Relaxed structures: P-3m1 TiS2(0001) on F-43m InP(110)

10 cells of TiS2(0001) on 4 of InP(110), with [1-100] along [001]; the film is strained by −0.4% and −2.4% in the plane and +1.7% along its normal. The learned potential PET-MAD placed the film on the substrate, for up to three pairs of terminations. DFT then relaxed up to 6 Å on each side of the interface, with the rest of the substrate held and the rest of the film rigid, and the same atoms of each slab alone.

The interface (44 In, 44 P, 80 S and 40 Ti atoms), relaxed in r2SCAN+rVV10:
208
Lattice="0 5.886 0 -16.6482 0 0 0 0 57.6" pbc="T T F"
P -14.569 4.235 6.947
P -10.407 4.235 6.947
P -6.245 4.235 6.947
P -2.083 4.235 6.947
In -12.489 5.468 7.608
In -8.327 5.468 7.608
In -4.165 5.468 7.608
In -0.003 5.468 7.608
In -14.565 2.93 9.167
In -10.403 2.93 9.167
In -6.24 2.93 9.167
In -2.079 2.93 9.167
P -16.646 1.466 9.267
P -12.484 1.466 9.267
P -8.322 1.466 9.267
P -4.16 1.466 9.267
P -14.566 4.383 11.301
P -10.404 4.383 11.301
P -6.242 4.383 11.301
P -2.08 4.383 11.301
In -16.646 5.865 11.361
In -12.484 5.865 11.361
In -8.322 5.865 11.361
In -4.16 5.865 11.361
P -12.486 1.472 13.407
P -8.324 1.472 13.407
P -4.162 1.472 13.407
P 0 1.472 13.407
In -14.567 2.943 13.407
In -10.405 2.943 13.407
In -6.243 2.943 13.407
In -2.081 2.943 13.407
In -12.486 0 15.488
In -8.324 0 15.488
In -4.162 0 15.488
In 0 0 15.488
P -14.567 4.415 15.488
P -10.405 4.415 15.488
P -6.243 4.415 15.488
P -2.081 4.415 15.488
P -12.486 1.472 17.569
P -8.324 1.472 17.569
P -4.162 1.472 17.569
P 0 1.472 17.569
In -14.567 2.943 17.569
In -10.405 2.943 17.569
In -6.243 2.943 17.569
In -2.081 2.943 17.569
In -12.486 0 19.65
In -8.324 0 19.65
In -4.162 0 19.65
In 0 0 19.65
P -14.567 4.415 19.65
P -10.405 4.415 19.65
P -6.243 4.415 19.65
P -2.081 4.415 19.65
P -12.486 1.472 21.731
P -8.324 1.472 21.731
P -4.162 1.472 21.731
P 0 1.472 21.731
In -14.567 2.943 21.731
In -10.405 2.943 21.731
In -6.243 2.943 21.731
In -2.081 2.943 21.731
In -12.459 0.018 23.823
In -8.311 0.022 23.813
In -4.139 0.009 23.828
P -14.549 4.433 23.782
P -10.39 4.436 23.77
P -6.218 4.438 23.776
In -0.004 5.858 23.791
P -2.078 4.381 23.89
P -8.307 1.581 25.838
In -14.515 2.933 25.833
P -16.609 1.479 25.861
P -12.447 1.49 25.908
In -10.415 3.039 25.897
In -6.195 3.008 25.88
P -4.144 1.456 25.955
In -2.057 2.873 25.987
In -8.316 5.657 27.578
In -16.511 5.8 27.815
P -14.501 4.337 27.919
In -12.411 5.778 27.902
P -10.363 4.329 28.049
P -6.274 4.293 28.029
In -4.251 5.758 27.952
P -2.01 4.422 28.11
S -16.619 0.845 30.207
S -1.754 3.811 30.169
S -3.513 0.819 30.312
S -13.179 0.817 30.355
S -14.874 3.804 30.363
S -9.956 0.811 30.605
S -6.761 0.815 30.571
S -11.585 3.749 30.619
S -5.126 3.742 30.567
S -8.355 3.765 30.665
Ti -1.717 1.722 31.694
Ti -14.928 1.904 31.729
Ti -16.523 4.774 31.703
Ti -3.474 4.75 31.848
Ti -13.292 4.723 31.922
Ti -11.619 1.809 32.008
Ti -5.096 1.84 31.965
Ti -8.357 1.815 32.095
Ti -10.015 4.745 32.109
Ti -6.733 4.757 32.08
S -0.078 2.797 33.025
S -1.643 5.739 33.077
S -3.247 2.781 33.181
S -15.044 5.804 33.175
S -13.404 2.768 33.313
S -11.738 5.75 33.43
S -4.936 5.752 33.372
S -10.032 2.782 33.494
S -6.638 2.786 33.473
S -8.335 5.749 33.516
S -13.335 0.856 36.262
S -10.006 0.856 36.262
S -6.676 0.856 36.262
S -3.346 0.856 36.262
S -0.017 0.856 36.262
S -15 3.799 36.262
S -11.67 3.799 36.262
S -8.341 3.799 36.262
S -5.011 3.799 36.262
S -1.681 3.799 36.262
Ti -15 1.844 37.691
Ti -11.67 1.844 37.691
Ti -8.341 1.844 37.691
Ti -5.011 1.844 37.691
Ti -1.681 1.844 37.691
Ti -13.335 4.787 37.691
Ti -10.005 4.787 37.691
Ti -6.676 4.787 37.691
Ti -3.346 4.787 37.691
Ti -0.016 4.787 37.691
S -13.335 2.832 39.119
S -10.006 2.832 39.119
S -6.676 2.832 39.119
S -3.346 2.832 39.119
S -0.017 2.832 39.119
S -15 5.775 39.119
S -11.67 5.775 39.119
S -8.341 5.775 39.119
S -5.011 5.775 39.119
S -1.682 5.775 39.119
S -13.335 0.856 42.085
S -10.006 0.856 42.085
S -6.676 0.856 42.085
S -3.346 0.856 42.085
S -0.017 0.856 42.085
S -15 3.799 42.085
S -11.67 3.799 42.085
S -8.341 3.799 42.085
S -5.011 3.799 42.085
S -1.681 3.799 42.085
Ti -15 1.844 43.514
Ti -11.67 1.844 43.514
Ti -8.341 1.844 43.514
Ti -5.011 1.844 43.514
Ti -1.681 1.844 43.514
Ti -13.335 4.787 43.514
Ti -10.005 4.787 43.514
Ti -6.676 4.787 43.514
Ti -3.346 4.787 43.514
Ti -0.016 4.787 43.514
S -13.335 2.832 44.942
S -10.006 2.832 44.942
S -6.676 2.832 44.942
S -3.346 2.832 44.942
S -0.017 2.832 44.942
S -15 5.775 44.942
S -11.67 5.775 44.942
S -8.341 5.775 44.942
S -5.011 5.775 44.942
S -1.682 5.775 44.942
S -13.336 0.884 47.878
S -10.006 0.884 47.878
S -6.676 0.884 47.878
S -3.347 0.884 47.878
S -0.017 0.884 47.878
S -15 3.827 47.878
S -11.671 3.827 47.878
S -8.341 3.827 47.878
S -5.011 3.827 47.878
S -1.682 3.827 47.878
Ti -15.003 1.864 49.302
Ti -11.674 1.864 49.302
Ti -8.344 1.864 49.302
Ti -5.014 1.864 49.302
Ti -1.685 1.864 49.302
Ti -13.338 4.807 49.302
Ti -10.009 4.807 49.302
Ti -6.679 4.807 49.302
Ti -3.349 4.807 49.302
Ti -0.02 4.807 49.302
S -13.336 2.859 50.734
S -10.006 2.859 50.734
S -6.676 2.859 50.734
S -3.347 2.859 50.734
S -0.017 2.859 50.734
S -15.001 5.802 50.734
S -11.671 5.802 50.734
S -8.341 5.802 50.734
S -5.012 5.802 50.734
S -1.682 5.802 50.734

The strained slab of P-3m1 TiS2(0001) alone (80 S and 40 Ti atoms), relaxed in r2SCAN+rVV10:
120
Lattice="0 5.886 0 -16.6482 0 0 0 0 33.6" pbc="T T F"
S -16.613 0.886 6.669
S -13.283 0.888 6.67
S -9.956 0.887 6.67
S -6.625 0.885 6.669
S -3.296 0.886 6.67
S -14.949 3.83 6.67
S -11.62 3.828 6.671
S -8.289 3.829 6.67
S -4.96 3.829 6.671
S -1.631 3.83 6.67
Ti -14.947 1.878 8.101
Ti -11.618 1.877 8.104
Ti -8.289 1.877 8.1
Ti -4.959 1.875 8.102
Ti -1.629 1.876 8.1
Ti -16.608 4.821 8.1
Ti -13.277 4.821 8.102
Ti -9.947 4.819 8.101
Ti -6.617 4.82 8.102
Ti -3.288 4.818 8.102
S -16.614 2.862 9.524
S -13.284 2.863 9.525
S -9.953 2.861 9.526
S -6.625 2.861 9.525
S -3.295 2.861 9.525
S -14.949 5.806 9.525
S -11.619 5.805 9.527
S -8.289 5.805 9.525
S -4.961 5.804 9.527
S -1.63 5.806 9.525
S -16.61 0.923 12.459
S -13.28 0.923 12.459
S -9.951 0.923 12.459
S -6.621 0.923 12.459
S -3.291 0.923 12.459
S -14.945 3.866 12.459
S -11.616 3.866 12.459
S -8.286 3.866 12.459
S -4.956 3.866 12.459
S -1.627 3.866 12.459
Ti -14.945 1.911 13.888
Ti -11.615 1.911 13.888
Ti -8.286 1.911 13.888
Ti -4.956 1.911 13.888
Ti -1.627 1.911 13.888
Ti -16.61 4.854 13.888
Ti -13.28 4.854 13.888
Ti -9.951 4.854 13.888
Ti -6.621 4.854 13.888
Ti -3.291 4.854 13.888
S -16.61 2.899 15.316
S -13.28 2.899 15.316
S -9.951 2.899 15.316
S -6.621 2.899 15.316
S -3.292 2.899 15.316
S -14.945 5.842 15.316
S -11.616 5.842 15.316
S -8.286 5.842 15.316
S -4.956 5.842 15.316
S -1.627 5.842 15.316
S -16.61 0.923 18.282
S -13.28 0.923 18.282
S -9.951 0.923 18.282
S -6.621 0.923 18.282
S -3.291 0.923 18.282
S -14.945 3.866 18.282
S -11.616 3.866 18.282
S -8.286 3.866 18.282
S -4.956 3.866 18.282
S -1.627 3.866 18.282
Ti -14.945 1.911 19.71
Ti -11.615 1.911 19.71
Ti -8.286 1.911 19.71
Ti -4.956 1.911 19.71
Ti -1.627 1.911 19.71
Ti -16.61 4.854 19.71
Ti -13.28 4.854 19.71
Ti -9.951 4.854 19.71
Ti -6.621 4.854 19.71
Ti -3.291 4.854 19.71
S -16.61 2.899 21.139
S -13.28 2.899 21.139
S -9.951 2.899 21.139
S -6.621 2.899 21.139
S -3.292 2.899 21.139
S -14.945 5.842 21.139
S -11.616 5.842 21.139
S -8.286 5.842 21.139
S -4.956 5.842 21.139
S -1.627 5.842 21.139
S -16.61 0.952 24.075
S -13.281 0.952 24.075
S -9.951 0.952 24.075
S -6.622 0.952 24.075
S -3.292 0.952 24.075
S -14.946 3.895 24.075
S -11.616 3.895 24.075
S -8.286 3.895 24.075
S -4.957 3.895 24.075
S -1.627 3.895 24.075
Ti -14.948 1.931 25.499
Ti -11.619 1.931 25.499
Ti -8.289 1.931 25.499
Ti -4.959 1.931 25.499
Ti -1.63 1.931 25.499
Ti -16.613 4.875 25.499
Ti -13.284 4.875 25.499
Ti -9.954 4.875 25.499
Ti -6.624 4.875 25.499
Ti -3.295 4.875 25.499
S -16.61 2.926 26.931
S -13.281 2.926 26.931
S -9.951 2.926 26.931
S -6.622 2.926 26.931
S -3.292 2.926 26.931
S -14.946 5.869 26.931
S -11.616 5.869 26.931
S -8.286 5.869 26.931
S -4.957 5.869 26.931
S -1.627 5.869 26.931
